Relaxed crystal structures

HfNbO4 (I41md), relaxed in r2SCAN+rVV10:
{"group": "I4_1md", "cell": {"a": 6.77, "c": 6.404}, "sites": [["Hf", "4a", 0, 0, 0], ["Nb", "4a", 0, 0, 0.5031], ["O", "8b", 0, 0.2946, 0.4996], ["O", "8b", 0, 0.3046, 0.0039]]}

BaMn2O4 (P21/c), relaxed in r2SCAN+rVV10:
{"group": "P2_1/c", "cell": {"a": 5.984, "b": 5.419, "c": 6.097, "beta": 100.85}, "sites": [["Ba", "2a", 0, 0, 0], ["Mn", "4e", 0.477, 0.0939, 0.7086], ["O", "4e", 0.2883, 0.6683, 0.2574], ["O", "4e", 0.3237, 0.1654, 0.3586]]}

Mn2VO5 (C2/c), relaxed in r2SCAN+rVV10:
{"group": "C2/c", "cell": {"a": 7.632, "b": 8.168, "c": 7.127, "beta": 120.08}, "sites": [["Mn", "4a", 0, 0, 0], ["Mn", "4c", 0.25, 0.25, 0], ["V", "4e", 0, 0.3865, 0.25], ["O", "4e", 0, 0.9046, 0.25], ["O", "8f", 0.0202, 0.2623, 0.0712], ["O", "8f", 0.2092, 0.4855, 0.8672]]}

Mn2VO5 (Pnma), relaxed in r2SCAN+rVV10:
{"group": "Pnma", "cell": {"a": 7.071, "b": 6.645, "c": 8.131}, "sites": [["Mn", "4a", 0, 0, 0], ["Mn", "4c", 0.3687, 0.75, 0.2258], ["V", "4c", 0.3785, 0.25, 0.1475], ["O", "4c", 0.114, 0.75, 0.1591], ["O", "4c", 0.1726, 0.25, 0.0345], ["O", "4c", 0.557, 0.25, 0.0149], ["O", "8d", 0.3711, 0.0357, 0.2709]]}

BaCr2O4 (P21/m), relaxed in r2SCAN+rVV10:
{"group": "P2_1/m", "cell": {"a": 5.875, "b": 4.006, "c": 7.729, "beta": 100.98}, "sites": [["Ba", "2e", 0.2296, 0.25, 0.426], ["Cr", "2e", 0.3496, 0.25, 0.8833], ["Cr", "2e", 0.8442, 0.25, 0.8984], ["O", "2e", 0.046, 0.25, 0.7177], ["O", "2e", 0.1457, 0.25, 0.0684], ["O", "2e", 0.5609, 0.25, 0.7135], ["O", "2e", 0.6379, 0.25, 0.0733]]}
